Relaxed point defects in Cu2CdGeSe4 (I-42m)

Each is one defect in a periodic cell, named by the atoms that it adds and removes. Nearby atoms may have rearranged, and its site needn't be the most stable one. Unless it was free, the lattice is the bulk crystal's, which may come from another functional.

Se in place of one Cu atom (Cd6Cu11Ge6Se25, charge +1), loosely relaxed in r2SCAN+rVV10:
48
Lattice="2.8747 -8.624 -5.5069 2.8747 8.624 -5.5069 8.624 -2.8747 5.5069" pbc="T T T"
Cu 5.763 -2.849 -8.281
Se 5.108 3.138 -7.642
Se 4.521 -4.484 -7.068
Se 7.094 -1.289 -7.058
Se 4.026 0.97 -6.693
Ge 5.867 -5.819 -5.583
Cd 3.072 -2.93 -5.562
Cd 8.656 -2.854 -5.591
Cd 2.989 -8.572 -5.467
Ge 5.789 -0.097 -5.464
Ge 11.482 -0.066 -5.545
Se 4.467 -6.932 -4.066
Se 7.186 -4.459 -4.094
Se 12.871 -4.416 -4.064
Se 10.164 -1.342 -4.007
Se 7.101 1.319 -4.049
Se 4.491 4.462 -3.983
Se 4.47 -1.394 -3.938
Cu 5.712 -8.526 -2.857
Cu 11.36 -3.053 -2.856
Cu 8.635 -5.817 -2.8
Cu 5.909 -2.929 -2.832
Cu 8.619 -0.004 -2.756
Cu 5.792 2.858 -2.793
Cu 2.875 -0.044 -2.749
Se 4.289 1.483 -1.568
Se 10.005 -9.951 -1.477
Se 7.312 -7.335 -1.524
Se 4.292 -4.104 -1.477
Se 1.527 -1.568 -1.519
Se 7.357 -1.599 -1.498
Se 9.942 1.548 -1.504
Se 7.32 4.203 -1.541
Se 9.938 -4.352 -1.441
Cd 5.802 -5.809 -0.026
Ge 8.673 -2.917 0.007
Ge 2.882 -2.794 0.023
Cd 5.823 -0.016 -0.026
Ge 8.635 2.898 -0.032
Cd 11.418 0.129 0.151
Se 9.798 -7.091 1.382
Se 7.197 -4.129 1.456
Se 9.941 -1.589 1.543
Se 4.213 -1.469 1.496
Se 7.347 1.542 1.462
Cu 8.484 -5.636 2.729
Cu 8.636 0.001 2.741
Cu 5.724 -2.782 2.78

Cu in place of one Se atom (Cd6Cu13Ge6Se23, charge +1), relaxed in r2SCAN+rVV10:
48
Lattice="2.8747 -8.624 -5.5069 2.8747 8.624 -5.5069 8.624 -2.8747 5.5069" pbc="T T T"
Cu 5.691 -2.929 -8.271
Cu 8.728 -0.18 -8.084
Cu 5.542 2.983 -8.072
Se 4.434 -4.493 -6.985
Se 6.997 -1.318 -7.048
Se 4.372 1.265 -7.049
Cd 2.934 -2.854 -5.596
Cd 8.617 -2.875 -5.575
Ge 5.739 0.03 -5.489
Ge 5.728 5.739 -5.509
Ge 5.609 -5.901 -5.398
Cd 3.02 -8.472 -5.334
Se 7.044 -4.43 -4.1
Se 12.864 -4.411 -4.034
Se 4.422 -1.319 -4.023
Se 10.161 -1.324 -4.049
Se 7.079 1.344 -4.001
Se 4.416 4.403 -4.005
Cu 4.47 -7.007 -3.631
Cu 8.602 -5.73 -2.89
Cu 5.785 -2.895 -2.818
Cu 11.433 -2.945 -2.819
Cu 2.869 -0.013 -2.754
Cu 8.634 -0.001 -2.768
Cu 5.735 2.862 -2.725
Se 10.007 -9.971 -1.469
Se 7.308 -7.264 -1.544
Se 4.221 -4.205 -1.537
Se 9.915 -4.242 -1.528
Se 7.301 -1.559 -1.524
Se 4.147 1.553 -1.476
Se 9.97 1.554 -1.526
Se 7.318 4.21 -1.53
Se 1.528 -1.507 -1.443
Cd 5.78 0.044 -0.08
Ge 8.634 -8.638 -0.029
Cd 5.756 -5.748 0.002
Ge 8.634 -2.875 -0.03
Cd 11.479 0 -0.015
Ge 8.65 2.886 -0.036
Se 9.981 -7.262 1.431
Se 4.225 -1.522 1.444
Se 7.309 -4.197 1.474
Se 9.958 -1.557 1.481
Se 7.326 1.554 1.453
Cu 8.666 -5.727 2.746
Cu 5.773 -2.843 2.734
Cu 8.626 0.001 2.733

Cu in place of one Se atom (Cd6Cu13Ge6Se23, charge -1), loosely relaxed in r2SCAN+rVV10:
48
Lattice="2.8747 -8.624 -5.5069 2.8747 8.624 -5.5069 8.624 -2.8747 5.5069" pbc="T T T"
Cu 5.679 -2.801 -8.324
Cu 5.239 2.967 -8.074
Se 4.523 -4.419 -6.988
Se 7.048 -1.297 -6.997
Se 4.256 1.241 -6.91
Cd 8.81 -2.778 -5.684
Cd 2.988 -2.853 -5.561
Ge 5.792 5.568 -5.631
Ge 5.747 0.012 -5.459
Ge 5.747 -5.673 -5.267
Cd 3.472 -8.41 -4.854
Se 7.387 -4.276 -4.133
Se 12.844 -4.346 -4.111
Se 10.184 -1.26 -4.033
Se 7.061 1.396 -3.997
Se 4.376 4.421 -3.953
Se 4.426 -1.308 -3.941
Cu 4.495 -6.494 -3.474
Cu 5.535 -8.673 -3.035
Cu 5.932 -2.865 -2.905
Cu 8.626 -5.778 -2.76
Cu 11.426 -2.938 -2.847
Cu 8.604 0.031 -2.757
Cu 5.684 2.893 -2.679
Cu 2.875 -0.009 -2.629
Se 4.39 -4.521 -1.982
Se 7.24 -7.403 -1.67
Se 7.403 4.174 -1.573
Se 9.95 -4.231 -1.475
Se 7.299 -1.524 -1.465
Se 9.984 1.529 -1.484
Se 1.507 -1.52 -1.38
Se 4.159 1.592 -1.362
Se 10.142 -10.051 -1.282
Ge 8.647 -8.639 -0.089
Cd 5.779 -5.813 -0.117
Ge 8.634 -2.88 0.006
Cd 5.711 0.002 0.047
Ge 8.651 2.861 0.008
Cd 11.429 0.007 0.13
Se 9.895 -7.177 1.391
Se 7.237 -4.206 1.428
Se 4.183 -1.605 1.492
Se 7.334 1.511 1.515
Se 9.925 -1.592 1.575
Cu 8.615 -5.655 2.783
Cu 5.864 -2.75 2.802
Cu 8.627 0 2.868

Cu in place of one Se atom (Cd6Cu13Ge6Se23, charge -3), loosely relaxed in r2SCAN+rVV10:
48
Lattice="2.8747 -8.624 -5.5069 2.8747 8.624 -5.5069 8.624 -2.8747 5.5069" pbc="T T T"
Cu 5.626 -2.845 -8.397
Cu 8.332 -0.213 -8.334
Cu 5.51 2.616 -8.302
Se 4.436 -4.395 -7.04
Se 6.944 -1.465 -6.921
Se 4.252 1.213 -6.892
Cd 8.908 -2.726 -5.634
Cd 2.925 -2.923 -5.494
Cd 8.63 2.841 -5.458
Ge 5.717 -5.738 -5.381
Ge 5.698 -0.05 -5.435
Cd 2.865 2.935 -5.411
Cd 3.39 -8.093 -4.629
Se 7.343 -4.235 -4.262
Se 12.823 -4.328 -4.16
Se 4.437 4.519 -4.07
Se 10.273 -1.232 -4.019
Se 7.044 1.32 -3.967
Se 4.381 -1.372 -3.897
Cu 4.95 -6.529 -3.283
Cu 8.53 -5.78 -2.891
Cu 5.875 -2.973 -2.871
Cu 11.415 -3 -2.79
Cu 8.653 -0.001 -2.752
Cu 5.704 2.96 -2.789
Cu 2.831 -0.005 -2.662
Se 6.957 -7.226 -1.778
Se 4.393 -4.582 -1.831
Se 7.394 4.186 -1.604
Se 9.896 -4.316 -1.49
Se 7.279 -1.557 -1.49
Se 4.213 1.606 -1.506
Se 9.986 1.556 -1.486
Se 10.238 -10.13 -1.25
Se 1.332 -1.224 -1.254
Ge 2.904 -2.84 -0.267
Ge 8.7 -8.541 -0.183
Ge 8.639 -2.889 -0.026
Cd 5.659 0.007 -0.008
Ge 8.62 2.866 0.006
Se 7.308 -4.197 1.478
Se 4.183 -1.551 1.528
Se 9.944 -1.55 1.489
Se 7.285 1.48 1.493
Se 9.987 -7.247 1.565
Cu 5.893 -2.728 2.802
Cu 8.59 -0.042 2.832
Cu 8.726 -5.623 2.869

Cu in place of one Se atom (Cd6Cu13Ge6Se23, charge -2, atomic moments summing to 0.8 μB), loosely relaxed in r2SCAN+rVV10:
48
Lattice="2.8747 -8.624 -5.5069 2.8747 8.624 -5.5069 8.624 -2.8747 5.5069" pbc="T T T"
Cu 8.384 -0.066 -8.46
Cu 5.669 -2.795 -8.321
Cu 5.297 2.884 -8.087
Se 4.479 -4.394 -7.005
Se 7.021 -1.329 -6.966
Se 4.229 1.229 -6.888
Cd 8.822 -2.775 -5.68
Cd 2.962 -2.875 -5.523
Ge 5.73 -0.001 -5.444
Cd 2.837 2.929 -5.355
Ge 5.74 -5.72 -5.345
Cd 3.484 -8.407 -4.839
Se 7.383 -4.299 -4.184
Se 12.833 -4.336 -4.113
Se 10.185 -1.257 -4.029
Se 7.061 1.39 -3.994
Se 4.395 4.478 -3.964
Se 4.421 -1.334 -3.917
Cu 4.565 -6.538 -3.503
Cu 5.924 -2.915 -2.913
Cu 8.602 -5.789 -2.773
Cu 11.409 -2.946 -2.837
Cu 2.853 -0.002 -2.658
Cu 8.601 0.027 -2.744
Cu 5.715 2.94 -2.71
Se 4.474 -4.662 -2.045
Se 7.236 -7.406 -1.64
Se 7.421 4.199 -1.587
Se 9.933 -4.252 -1.47
Se 7.28 -1.541 -1.477
Se 9.979 1.537 -1.478
Se 1.456 -1.442 -1.363
Se 4.199 1.589 -1.445
Se 10.171 -10.049 -1.249
Ge 2.972 -3.005 -0.169
Ge 8.668 -8.624 -0.075
Cd 5.789 -5.82 -0.091
Ge 8.625 -2.877 -0.002
Cd 5.683 0 0.037
Ge 8.642 2.873 0.007
Se 7.219 -4.177 1.438
Se 9.899 -7.193 1.46
Se 9.918 -1.565 1.545
Se 4.182 -1.541 1.542
Se 7.316 1.51 1.498
Cu 8.601 -5.627 2.8
Cu 5.873 -2.694 2.815
Cu 8.608 0.001 2.855

Cu in place of one Se atom (Cd6Cu13Ge6Se23, charge -4, atomic moments summing to 0.8 μB), relaxed in r2SCAN+rVV10:
48
Lattice="2.8747 -8.624 -5.5069 2.8747 8.624 -5.5069 8.624 -2.8747 5.5069" pbc="T T T"
Cu 5.607 -2.872 -8.388
Cu 8.253 -0.251 -8.415
Cu 5.506 2.53 -8.333
Se 4.427 -4.403 -6.994
Se 6.925 -1.466 -6.926
Se 4.238 1.214 -6.866
Cd 8.931 -2.676 -5.64
Ge 5.752 -5.766 -5.37
Cd 2.921 -2.953 -5.41
Ge 5.707 -0.039 -5.433
Cd 2.862 2.947 -5.399
Cd 3.343 -8.081 -4.694
Se 7.376 -4.216 -4.28
Se 12.806 -4.334 -4.131
Se 10.289 -1.224 -3.999
Se 7.094 1.348 -4.021
Se 4.421 4.505 -4.042
Se 4.406 -1.356 -3.88
Cu 4.933 -6.571 -3.336
Cu 8.554 -5.751 -2.887
Cu 5.905 -2.965 -2.882
Cu 11.4 -2.987 -2.768
Cu 8.637 -0.007 -2.757
Cu 5.737 2.947 -2.804
Cu 2.831 0.001 -2.66
Se 4.388 -4.618 -1.962
Se 6.903 -7.238 -1.944
Se 7.392 4.187 -1.591
Se 7.277 -1.555 -1.468
Se 4.251 1.592 -1.52
Se 9.97 1.556 -1.477
Se 9.91 -4.332 -1.45
Se 10.197 -10.094 -1.238
Se 1.358 -1.22 -1.227
Ge 2.952 -2.865 -0.259
Ge 8.693 -8.419 -0.168
Cd 5.792 -5.772 -0.092
Ge 8.637 -2.896 -0.007
Cd 5.642 -0.007 0.032
Ge 8.616 2.869 0.018
Se 7.287 -4.216 1.465
Se 9.936 -1.544 1.504
Se 7.289 1.483 1.498
Se 4.193 -1.554 1.568
Se 10.007 -7.226 1.688
Cu 5.901 -2.744 2.825
Cu 8.583 -0.032 2.849
Cu 8.706 -5.592 2.923

Cu in place of one Cd atom (Cd5Cu13Ge6Se24, charge -1), relaxed in r2SCAN+rVV10:
48
Lattice="2.8747 -8.624 -5.5069 2.8747 8.624 -5.5069 8.624 -2.8747 5.5069" pbc="T T T"
Cu 5.72 -2.846 -8.306
Se 4.424 -4.424 -7.016
Se 7.075 -1.339 -6.998
Se 4.419 1.324 -7.01
Ge 5.689 -5.803 -5.493
Cd 8.615 -2.902 -5.497
Cu 14.355 -2.883 -5.5
Ge 5.74 -0.01 -5.511
Cd 2.882 2.885 -5.513
Se 4.291 -7.199 -4.148
Se 12.95 -4.311 -4.124
Se 7.05 -4.455 -4.011
Se 4.398 -1.322 -4.001
Se 10.172 -1.332 -4.025
Se 7.082 1.338 -4.03
Se 4.428 4.436 -4.021
Cu 5.696 -8.596 -2.809
Cu 2.899 -5.787 -2.826
Cu 8.624 -5.762 -2.753
Cu 5.745 -2.88 -2.756
Cu 11.54 -2.909 -2.808
Cu 8.628 0.009 -2.769
Cu 5.754 2.878 -2.758
Cu 2.837 -0.023 -2.696
Se 7.307 -7.344 -1.516
Se 4.16 -4.203 -1.515
Se 9.97 -4.203 -1.509
Se 7.295 -1.541 -1.496
Se 4.203 1.548 -1.48
Se 9.953 1.562 -1.495
Se 7.314 4.203 -1.497
Se 10.075 -10.064 -1.373
Se 1.43 -1.425 -1.367
Cd 5.762 -5.749 -0.051
Ge 8.678 -8.673 -0.026
Cd 11.493 -5.771 0.004
Ge 8.639 -2.875 -0.013
Ge 2.838 -2.821 -0.03
Cd 5.76 0.017 0.025
Ge 8.68 2.923 0.026
Se 9.929 -7.28 1.516
Se 7.284 -4.188 1.474
Se 4.206 -1.544 1.505
Se 9.964 -1.549 1.493
Se 7.332 1.559 1.5
Cu 8.642 -5.676 2.795
Cu 5.788 -2.822 2.79
Cu 8.604 -0.047 2.786

Cu in place of one Ge atom (Cd6Cu13Ge5Se24, charge -3), relaxed in r2SCAN+rVV10:
48
Lattice="2.8747 -8.624 -5.5069 2.8747 8.624 -5.5069 8.624 -2.8747 5.5069" pbc="T T T"
Cd 5.738 -0.002 -10.917
Cu 5.8 -2.875 -8.265
Cu 5.657 2.884 -8.259
Cu 8.617 -0.043 -8.246
Se 4.414 -4.399 -7.006
Se 7.039 -1.299 -7.032
Se 4.47 1.278 -7.01
Cd 8.528 -2.786 -5.621
Cd 2.989 2.778 -5.609
Ge 5.742 -5.744 -5.509
Cu 5.754 -0.032 -5.482
Ge 11.466 0.014 -5.509
Ge 5.763 5.712 -5.506
Cd 2.96 -2.78 -5.427
Cd 8.526 2.774 -5.392
Se 4.423 -7.046 -3.969
Se 7.086 -4.399 -4.027
Se 4.44 -1.308 -3.982
Se 10.133 -1.328 -4.049
Se 7.035 1.278 -3.981
Se 4.429 4.392 -4.029
Se 12.803 -4.42 -3.937
Cu 8.618 -5.739 -2.766
Cu 5.707 -2.875 -2.763
Cu 2.873 -0.046 -2.759
Cu 8.621 0.034 -2.769
Cu 5.796 2.869 -2.765
Cu 11.495 -2.8 -2.73
Cu 11.488 2.868 -2.732
Se 9.963 -9.957 -1.47
Se 7.279 -7.28 -1.507
Se 4.203 -4.249 -1.482
Se 9.964 -4.206 -1.498
Se 7.325 -1.579 -1.533
Se 4.182 1.562 -1.524
Se 7.299 4.22 -1.462
Se 1.516 -1.547 -1.434
Se 9.967 1.521 -1.443
Cd 5.764 -0.004 -0.097
Ge 8.642 -2.879 0.004
Ge 8.651 2.894 0.007
Se 9.938 -7.251 1.442
Se 7.291 -4.221 1.479
Se 4.237 -1.531 1.452
Se 9.975 -1.538 1.498
Se 7.278 1.536 1.464
Cu 5.756 -2.873 2.744
Cu 8.634 0 2.743

Cu in place of one Ge atom (Cd6Cu13Ge5Se24, charge -2, atomic moments summing to 0.9 μB), loosely relaxed in r2SCAN+rVV10:
48
Lattice="2.8747 -8.624 -5.5069 2.8747 8.624 -5.5069 8.624 -2.8747 5.5069" pbc="T T T"
Cd 5.739 0.005 -10.926
Cu 5.795 -2.872 -8.271
Cu 8.618 -0.037 -8.257
Cu 5.662 2.876 -8.268
Se 4.416 -4.402 -7.004
Se 7.023 -1.278 -7.049
Se 4.482 1.265 -7.028
Cd 8.523 -2.776 -5.611
Cd 2.99 2.774 -5.591
Ge 5.751 -5.74 -5.52
Cu 5.754 -0.023 -5.484
Ge 11.476 0.013 -5.513
Ge 5.759 5.723 -5.5
Cd 2.948 -2.796 -5.432
Cd 8.552 2.793 -5.404
Se 4.434 -7.038 -3.986
Se 7.079 -4.391 -4.028
Se 12.797 -4.425 -3.96
Se 4.435 -1.314 -3.989
Se 10.134 -1.322 -4.042
Se 7.054 1.294 -3.989
Se 4.431 4.391 -4.018
Cu 8.617 -5.734 -2.772
Cu 5.688 -2.89 -2.754
Cu 2.867 -0.056 -2.751
Cu 8.621 0.034 -2.755
Cu 5.806 2.873 -2.755
Cu 11.494 -2.806 -2.734
Cu 11.487 2.866 -2.732
Se 9.965 -9.958 -1.471
Se 7.286 -7.279 -1.504
Se 4.19 -4.252 -1.47
Se 9.961 -4.208 -1.492
Se 7.313 -1.582 -1.532
Se 4.186 1.555 -1.527
Se 7.298 4.228 -1.457
Se 1.511 -1.55 -1.431
Se 9.972 1.52 -1.442
Cd 5.759 -0.007 -0.086
Ge 8.639 -2.877 0
Ge 8.637 2.881 0.009
Se 9.937 -7.26 1.455
Se 7.301 -4.213 1.485
Se 4.234 -1.532 1.467
Se 9.978 -1.546 1.496
Se 7.276 1.531 1.469
Cu 5.76 -2.877 2.745
Cu 8.638 -0.002 2.743

Cd in place of one Se atom (Cd7Cu12Ge6Se23, charge +2), relaxed in r2SCAN+rVV10:
48
Lattice="2.8747 -8.624 -5.5069 2.8747 8.624 -5.5069 8.624 -2.8747 5.5069" pbc="T T T"
Cu 5.748 -2.866 -8.293
Cu 8.866 -0.264 -7.89
Cu 5.457 3.087 -7.918
Se 4.464 -4.419 -7.023
Se 7.019 -1.306 -6.995
Se 4.378 1.267 -7.004
Cd 2.964 -2.817 -5.58
Ge 5.728 -5.78 -5.499
Cd 8.677 -2.837 -5.532
Ge 5.768 5.779 -5.454
Ge 5.761 0.051 -5.44
Se 7.076 -4.38 -4.072
Se 12.812 -4.421 -3.984
Se 4.443 -1.305 -3.994
Se 10.205 -1.295 -4.006
Se 7.121 1.352 -3.974
Se 4.439 4.434 -3.995
Cd 4.32 -7.188 -3.599
Cu 8.594 -5.71 -2.855
Cu 5.778 -2.887 -2.783
Cu 11.421 -2.921 -2.761
Cu 2.917 0.039 -2.756
Cu 5.797 2.904 -2.758
Cu 8.646 -0.005 -2.739
Se 10.003 -9.87 -1.51
Se 7.343 -7.227 -1.458
Se 4.242 -4.183 -1.464
Se 9.919 -4.237 -1.489
Se 7.318 -1.56 -1.505
Se 1.617 -1.517 -1.485
Se 4.223 1.591 -1.513
Se 9.98 1.575 -1.52
Se 7.338 4.241 -1.509
Cd 5.803 0.049 -0.083
Cd 11.361 5.622 -0.148
Ge 8.672 -8.601 0.033
Ge 8.656 -2.852 -0.002
Cd 11.487 0.036 0.001
Ge 8.633 2.873 -0.025
Cd 5.793 -5.709 0.076
Se 10.031 -7.225 1.459
Se 7.344 -4.156 1.526
Se 4.259 -1.481 1.482
Se 9.984 -1.531 1.502
Se 7.301 1.575 1.47
Cu 8.67 0.06 2.701
Cu 8.692 -5.713 2.76
Cu 5.795 -2.812 2.765

Cd in place of one Se atom (Cd7Cu12Ge6Se23, charge -2), loosely relaxed in r2SCAN+rVV10:
48
Lattice="2.8747 -8.624 -5.5069 2.8747 8.624 -5.5069 8.624 -2.8747 5.5069" pbc="T T T"
Cd 5.879 0.193 -10.61
Cu 5.714 -2.875 -8.403
Cu 5.236 2.886 -8.006
Cu 8.793 -0.313 -7.813
Se 4.499 -4.405 -7.022
Se 6.955 -1.396 -6.961
Se 4.19 1.225 -6.801
Cd 8.831 -2.747 -5.64
Ge 5.844 -5.798 -5.463
Cd 2.995 -2.899 -5.522
Cd 8.654 2.846 -5.478
Ge 5.713 -0.023 -5.406
Cd 2.863 3.023 -5.338
Se 7.35 -4.293 -4.214
Se 4.519 4.576 -4.102
Se 12.747 -4.403 -4.036
Se 10.212 -1.247 -3.991
Se 7.093 1.334 -3.983
Se 4.413 -1.373 -3.885
Cd 4.503 -6.987 -3.461
Cu 8.633 -5.748 -2.854
Cu 5.835 -3.034 -2.882
Cu 5.781 2.999 -2.853
Cu 11.395 -2.93 -2.762
Cu 2.842 0.02 -2.719
Cu 8.598 -0.013 -2.691
Se 4.428 -4.742 -1.91
Se 4.284 1.609 -1.622
Se 7.392 4.238 -1.605
Se 7.337 -7.267 -1.493
Se 7.257 -1.614 -1.515
Se 9.964 1.555 -1.485
Se 10.087 -9.956 -1.391
Se 9.927 -4.283 -1.443
Se 1.382 -1.319 -1.396
Ge 3.059 -2.796 -0.298
Cd 5.703 0.034 -0.076
Ge 8.72 -8.586 0.007
Ge 8.632 -2.866 -0.006
Ge 8.606 2.889 -0.03
Se 7.29 1.511 1.434
Se 9.929 -7.159 1.531
Se 7.238 -4.134 1.471
Se 9.927 -1.516 1.501
Se 4.207 -1.409 1.517
Cu 5.808 -2.68 2.746
Cu 8.594 -5.6 2.82
Cu 8.631 0.06 2.78

Cd in place of one Se atom (Cd7Cu12Ge6Se23, charge -4), loosely relaxed in r2SCAN+rVV10:
48
Lattice="2.8747 -8.624 -5.5069 2.8747 8.624 -5.5069 8.624 -2.8747 5.5069" pbc="T T T"
Cd 5.574 0.741 -10.426
Cu 5.698 -2.98 -8.485
Cu 5.487 2.504 -8.226
Cu 8.752 -0.651 -7.943
Se 4.445 -4.403 -7.015
Se 6.856 -1.481 -6.961
Se 4.207 1.192 -6.764
Cd 8.979 -2.557 -5.703
Ge 5.905 -5.724 -5.523
Cd 2.956 -2.986 -5.359
Ge 5.717 -0.039 -5.375
Cd 2.829 2.985 -5.353
Se 7.354 -4.125 -4.346
Se 4.531 4.513 -4.154
Se 12.807 -4.393 -4.065
Se 7.222 1.298 -4.047
Se 10.321 -1.348 -3.852
Se 4.389 -1.345 -3.817
Cd 4.828 -7.028 -3.507
Cu 8.589 -5.628 -3.027
Cu 5.822 -3.054 -2.856
Cu 5.867 2.953 -2.935
Cu 8.656 -0.091 -2.684
Cu 11.428 -3.101 -2.622
Cu 2.788 0.027 -2.619
Se 7.066 -7.288 -2.11
Se 4.415 -4.713 -1.825
Se 4.343 1.627 -1.648
Se 7.398 4.225 -1.596
Se 7.245 -1.623 -1.463
Se 9.99 1.575 -1.504
Se 9.881 -4.407 -1.376
Se 9.819 -9.736 -1.329
Se 1.165 -0.945 -1.151
Ge 2.84 -2.726 -0.507
Cd 5.979 -5.869 -0.16
Ge 8.62 -2.908 0.023
Cd 5.657 0.022 -0.001
Ge 8.64 2.897 -0.032
Ge 8.451 -8.151 0.177
Se 4.238 -1.666 1.381
Se 7.305 1.544 1.433
Se 7.315 -4.253 1.493
Se 9.895 -1.52 1.521
Se 10.117 -7.159 1.869
Cu 5.892 -2.765 2.767
Cu 8.562 0.026 2.839
Cu 8.774 -5.511 3.012

Cd in place of one Se atom (Cd7Cu12Ge6Se23, charge +1, atomic moments summing to 0.7 μB), relaxed in r2SCAN+rVV10:
48
Lattice="2.8747 -8.624 -5.5069 2.8747 8.624 -5.5069 8.624 -2.8747 5.5069" pbc="T T T"
Cu 5.729 -2.856 -8.317
Cu 8.854 -0.279 -7.906
Cu 5.445 3.074 -7.92
Se 4.48 -4.419 -7.025
Se 7.024 -1.341 -6.976
Se 4.357 1.269 -6.961
Cd 2.985 -2.832 -5.593
Cd 8.699 -2.842 -5.519
Ge 5.732 -5.779 -5.438
Ge 5.771 0.036 -5.444
Se 7.129 -4.345 -4.057
Se 12.774 -4.431 -4.004
Se 4.444 -1.308 -3.993
Se 10.21 -1.278 -4.007
Se 7.121 1.354 -3.98
Se 4.441 4.454 -4.001
Cd 4.262 -7.241 -3.638
Cu 8.617 -5.708 -2.829
Cu 5.783 -2.878 -2.777
Cu 11.428 -2.904 -2.768
Cu 2.934 0.051 -2.759
Cu 5.791 2.918 -2.767
Cu 8.647 0.002 -2.73
Se 10.013 -9.888 -1.511
Se 7.339 -7.24 -1.48
Se 4.243 -4.193 -1.484
Se 9.936 -4.227 -1.475
Se 7.317 -1.553 -1.496
Se 1.602 -1.495 -1.495
Se 4.228 1.616 -1.514
Se 9.985 1.576 -1.511
Se 7.345 4.238 -1.519
Cd 5.772 0.056 -0.099
Ge 8.683 -8.605 0.012
Cd 5.788 -5.719 0.05
Ge 8.655 -2.853 0.002
Ge 2.879 -2.843 0.015
Cd 11.479 0.038 0.031
Ge 8.616 2.864 -0.022
Cd 11.417 5.679 -0.037
Se 10.031 -7.23 1.452
Se 7.334 -4.168 1.512
Se 4.251 -1.495 1.462
Se 9.974 -1.536 1.512
Se 7.283 1.556 1.463
Cu 8.669 0.067 2.705
Cu 8.696 -5.715 2.756
Cu 5.797 -2.809 2.752

Cd in place of one Ge atom (Cd7Cu12Ge5Se24, charge -2), loosely relaxed in r2SCAN+rVV10:
48
Lattice="2.8747 -8.624 -5.5069 2.8747 8.624 -5.5069 8.624 -2.8747 5.5069" pbc="T T T"
Cd 5.715 0.002 -10.924
Cu 5.758 -2.931 -8.305
Se 7.168 -1.421 -7.17
Se 4.313 1.404 -7.166
Se 4.408 -4.419 -7.008
Cd 8.552 -2.827 -5.565
Ge 5.742 -5.743 -5.511
Cd 2.911 -2.828 -5.485
Cd 5.752 -0.005 -5.501
Ge 11.457 0.01 -5.527
Cd 2.945 2.809 -5.539
Ge 5.755 5.708 -5.503
Cd 8.598 2.819 -5.429
Se 10.1 -1.293 -4.058
Se 4.424 -7.053 -3.996
Se 7.082 -4.415 -4.019
Se 12.801 -4.443 -3.957
Se 4.448 4.372 -4.018
Se 4.31 -1.438 -3.862
Se 7.177 1.415 -3.839
Cu 5.797 -8.643 -2.828
Cu 2.82 -5.702 -2.826
Cu 8.625 -5.742 -2.765
Cu 11.429 -2.852 -2.827
Cu 5.733 -2.933 -2.709
Cu 2.831 -0.02 -2.687
Cu 8.679 0.034 -2.664
Cu 5.794 2.926 -2.672
Se 9.957 -9.953 -1.473
Se 7.277 -7.283 -1.526
Se 4.187 -4.274 -1.465
Se 9.957 -4.201 -1.506
Se 7.331 -1.585 -1.527
Se 4.188 1.567 -1.511
Se 1.494 -1.558 -1.409
Se 10.008 1.564 -1.41
Se 7.334 4.256 -1.43
Cd 5.775 -0.006 -0.098
Ge 8.648 -2.876 0.005
Ge 8.637 2.883 0.014
Se 9.91 -7.248 1.424
Se 4.266 -1.553 1.421
Se 7.308 -4.198 1.485
Se 9.967 -1.546 1.515
Se 7.273 1.534 1.469
Cu 5.766 -2.867 2.74
Cu 8.621 0 2.743
Cu 8.622 -5.741 2.758

Cd in place of one Ge atom (Cd7Cu12Ge5Se24, charge -1, atomic moments summing to 0.9 μB), loosely relaxed in r2SCAN+rVV10:
48
Lattice="2.8747 -8.624 -5.5069 2.8747 8.624 -5.5069 8.624 -2.8747 5.5069" pbc="T T T"
Cd 5.714 0.009 -10.928
Cu 5.763 -2.927 -8.31
Se 7.161 -1.409 -7.179
Se 4.314 1.4 -7.168
Se 4.412 -4.416 -7.009
Cd 8.549 -2.83 -5.576
Ge 5.744 -5.738 -5.514
Cd 2.908 -2.831 -5.49
Cd 5.75 -0.004 -5.49
Cd 2.938 2.809 -5.537
Ge 5.755 5.712 -5.496
Cd 8.612 2.83 -5.438
Se 10.094 -1.294 -4.066
Se 4.427 -7.046 -4.001
Se 7.08 -4.405 -4.021
Se 12.797 -4.44 -3.965
Se 4.452 4.361 -4.012
Se 4.31 -1.44 -3.862
Se 7.193 1.418 -3.841
Cu 5.794 -8.644 -2.835
Cu 2.812 -5.709 -2.826
Cu 8.621 -5.737 -2.769
Cu 11.423 -2.845 -2.825
Cu 5.723 -2.941 -2.7
Cu 2.828 -0.032 -2.681
Cu 8.686 0.028 -2.66
Cu 5.805 2.917 -2.669
Cu 11.497 2.878 -2.75
Se 9.958 -9.949 -1.474
Se 7.278 -7.283 -1.529
Se 4.18 -4.277 -1.461
Se 9.953 -4.2 -1.505
Se 7.327 -1.588 -1.525
Se 4.186 1.564 -1.513
Se 1.49 -1.561 -1.404
Se 10.006 1.566 -1.413
Se 7.338 4.255 -1.433
Cd 5.771 -0.007 -0.096
Ge 8.587 -8.61 -0.024
Ge 8.651 -2.874 0.009
Ge 8.629 2.877 0.019
Se 9.913 -7.248 1.427
Se 4.269 -1.553 1.43
Se 7.315 -4.195 1.49
Se 9.974 -1.548 1.519
Se 7.269 1.531 1.471
Cu 5.772 -2.869 2.74
Cu 8.625 0.001 2.743
